Relaxed structures: Pnnm Pd2B(010) on P63/mmc Ru(10-10)

5 cells of Pd2B(010) on 6 of Ru(10-10), with [10-1] along [1-210]; the film is strained by −1.6% and −4.7% in the plane and +4.8% along its normal. The learned potential PET-MAD placed the film on the substrate, for up to three pairs of terminations. DFT then relaxed up to 6 Å on each side of the interface, with the rest of the substrate held and the rest of the film rigid, and the same atoms of each slab alone.

The interface (25 B, 50 Pd and 60 Ru atoms), relaxed in r2SCAN+rVV10:
135
Lattice="-5.3983 0 0 -2.6992 -12.8008 0 0 0 38.4" pbc="T T F"
Ru -5.397 -9.605 7.362
Ru -2.698 -9.605 7.362
Ru -5.397 -5.338 7.362
Ru -2.698 -5.338 7.362
Ru -5.397 -1.071 7.362
Ru -2.698 -1.071 7.362
Ru -6.746 -11.738 8.024
Ru -4.047 -11.738 8.024
Ru -6.746 -7.471 8.024
Ru -4.047 -7.471 8.024
Ru -4.047 -3.204 8.024
Ru -1.348 -3.204 8.024
Ru -6.749 -9.602 9.547
Ru -4.05 -9.602 9.547
Ru -4.05 -5.335 9.547
Ru -1.35 -5.335 9.547
Ru -4.05 -1.068 9.547
Ru -1.35 -1.068 9.547
Ru -5.399 -11.736 10.317
Ru -2.699 -11.736 10.317
Ru -5.399 -7.469 10.317
Ru -2.699 -7.469 10.317
Ru -5.399 -3.202 10.317
Ru -2.699 -3.202 10.317
Ru -5.399 -9.601 11.901
Ru -2.7 -9.601 11.901
Ru -5.399 -5.334 11.901
Ru -2.7 -5.334 11.901
Ru -5.399 -1.067 11.901
Ru -2.7 -1.067 11.901
Ru -6.747 -11.739 12.681
Ru -4.048 -11.737 12.657
Ru -6.755 -7.475 12.664
Ru -4.051 -7.475 12.674
Ru -4.048 -3.203 12.662
Ru -1.357 -3.205 12.688
Ru -4.043 -9.61 14.247
Ru -4.07 -5.346 14.236
Ru -1.368 -5.349 14.249
Ru -1.335 -1.074 14.247
Ru -6.743 -9.607 14.269
Ru -4.039 -1.082 14.259
Ru -5.363 -11.736 14.991
Ru -2.695 -11.735 14.999
Ru -5.422 -7.473 14.994
Ru -2.698 -7.47 14.99
Ru -5.397 -3.218 14.989
Ru -2.698 -3.22 15.001
Ru -2.696 -9.608 16.536
Ru -5.393 -5.328 16.503
Ru -5.417 -1.121 16.509
Ru -2.658 -1.1 16.501
Ru -5.394 -9.612 16.559
Ru -2.756 -5.322 16.564
Ru -6.728 -11.74 17.2
Ru -4.102 -7.482 17.212
Ru -1.376 -3.341 17.276
Ru -4.036 -11.761 17.449
Ru -6.765 -7.405 17.409
Ru -4.055 -3.121 17.468
B -5.104 -0.054 18.53
B -2.167 -5.878 18.687
B -5.276 -8.234 18.85
Pd -6.751 -9.83 18.95
Pd -4.245 -5.408 18.953
Pd -0.601 -1.79 19.082
Pd -2.944 -0.48 19.073
B -5.102 -11.211 19.215
Pd -3.108 -7.87 19.48
B -4.379 -3.336 19.517
Pd -2.308 -3.947 20.029
Pd -3.201 -11.796 20.204
Pd -6.193 -6.752 20.236
Pd -4.806 -9.428 20.688
Pd -4.226 -1.735 20.939
Pd -5.915 -11.836 21.381
Pd -5.258 -4.19 21.35
Pd -2.031 -9.314 21.579
Pd -1.482 -1.567 21.587
Pd -3.579 -6.577 21.683
B -1.691 -3.542 22.095
B -7.733 -11.249 22.155
B -5.484 -6.089 22.185
B -3.776 -8.554 22.308
B -3.175 -0.858 22.452
Pd -4.011 -10.543 23.149
Pd -5.606 -7.951 23.133
Pd -1.736 -5.349 23.166
Pd -3.353 -2.887 23.225
Pd -5.031 -0.244 23.193
Pd -6.666 -10.524 24.097
Pd -4.497 -5.409 24.134
Pd -0.664 -2.827 24.055
Pd -2.895 -7.967 24.169
Pd -2.358 -0.295 24.247
B -4.882 -11.189 24.983
B -6.501 -8.629 24.983
B -2.723 -6.069 24.983
B -4.342 -3.509 24.983
B -0.563 -0.948 24.983
Pd -3.103 -11.845 25.831
Pd -4.723 -9.284 25.831
Pd -6.342 -6.724 25.831
Pd -2.563 -4.164 25.831
Pd -4.183 -1.604 25.831
Pd -5.8 -11.848 26.82
Pd -2.021 -9.288 26.82
Pd -3.641 -6.728 26.82
Pd -5.26 -4.168 26.82
Pd -1.482 -1.608 26.82
B -7.576 -11.188 27.669
B -3.797 -8.628 27.669
B -5.416 -6.068 27.669
B -1.637 -3.508 27.669
B -3.257 -0.948 27.669
Pd -3.975 -10.545 28.47
Pd -5.595 -7.984 28.47
Pd -1.816 -5.424 28.47
Pd -3.435 -2.864 28.47
Pd -5.055 -0.304 28.47
Pd -6.679 -10.545 29.539
Pd -2.9 -7.985 29.539
Pd -4.52 -5.425 29.539
Pd -0.741 -2.864 29.539
Pd -2.36 -0.304 29.539
B -4.891 -11.2 30.36
B -6.51 -8.64 30.36
B -2.731 -6.08 30.36
B -4.351 -3.52 30.36
B -0.572 -0.96 30.36
Pd -3.11 -11.862 31.044
Pd -4.729 -9.302 31.044
Pd -6.348 -6.741 31.044
Pd -2.57 -4.181 31.044
Pd -4.189 -1.621 31.044

The strained slab of Pnnm Pd2B(010) alone (25 B and 50 Pd atoms), relaxed in r2SCAN+rVV10:
75
Lattice="-5.3983 0 0 -2.6992 -12.8008 0 0 0 25.6" pbc="T T F"
Pd -6.653 -10.59 6.78
Pd -2.876 -8.03 6.782
Pd -4.494 -5.47 6.781
Pd -0.714 -2.909 6.78
Pd -2.336 -0.35 6.782
B -4.853 -11.239 7.441
B -6.471 -8.678 7.44
B -2.692 -6.118 7.439
B -4.311 -3.558 7.44
B -0.533 -0.997 7.439
Pd -3.08 -11.901 8.269
Pd -4.701 -9.341 8.271
Pd -6.319 -6.781 8.269
Pd -2.54 -4.22 8.269
Pd -4.162 -1.66 8.271
Pd -5.79 -11.897 9.296
Pd -2.011 -9.338 9.295
Pd -3.63 -6.777 9.296
Pd -5.249 -4.217 9.295
Pd -1.472 -1.657 9.294
B -7.572 -11.242 10.131
B -3.792 -8.681 10.131
B -5.411 -6.121 10.131
B -1.632 -3.561 10.13
B -3.252 -1.001 10.132
Pd -3.954 -10.585 10.962
Pd -5.574 -8.025 10.961
Pd -1.794 -5.465 10.962
Pd -3.413 -2.905 10.962
Pd -5.034 -0.345 10.961
Pd -6.651 -10.583 11.954
Pd -2.873 -8.023 11.955
Pd -4.492 -5.462 11.954
Pd -0.713 -2.902 11.954
Pd -2.333 -0.342 11.955
B -4.871 -11.241 12.795
B -6.49 -8.681 12.795
B -2.712 -6.121 12.795
B -4.331 -3.561 12.795
B -0.552 -1.001 12.795
Pd -3.092 -11.897 13.643
Pd -4.712 -9.337 13.643
Pd -6.331 -6.777 13.643
Pd -2.552 -4.217 13.643
Pd -4.172 -1.656 13.643
Pd -5.789 -11.901 14.632
Pd -2.01 -9.34 14.632
Pd -3.63 -6.78 14.632
Pd -5.249 -4.22 14.632
Pd -1.471 -1.66 14.632
B -7.565 -11.241 15.481
B -3.786 -8.68 15.481
B -5.405 -6.12 15.481
B -1.627 -3.56 15.481
B -3.246 -1 15.481
Pd -3.964 -10.597 16.281
Pd -5.584 -8.037 16.281
Pd -1.805 -5.477 16.281
Pd -3.424 -2.917 16.281
Pd -5.044 -0.356 16.281
Pd -6.668 -10.597 17.35
Pd -2.889 -8.037 17.35
Pd -4.509 -5.477 17.35
Pd -0.73 -2.917 17.35
Pd -2.349 -0.357 17.35
B -4.88 -11.253 18.171
B -6.499 -8.693 18.171
B -2.72 -6.132 18.171
B -4.34 -3.572 18.171
B -0.561 -1.012 18.171
Pd -3.099 -11.914 18.855
Pd -4.718 -9.354 18.855
Pd -6.338 -6.794 18.855
Pd -2.559 -4.234 18.855
Pd -4.178 -1.673 18.855
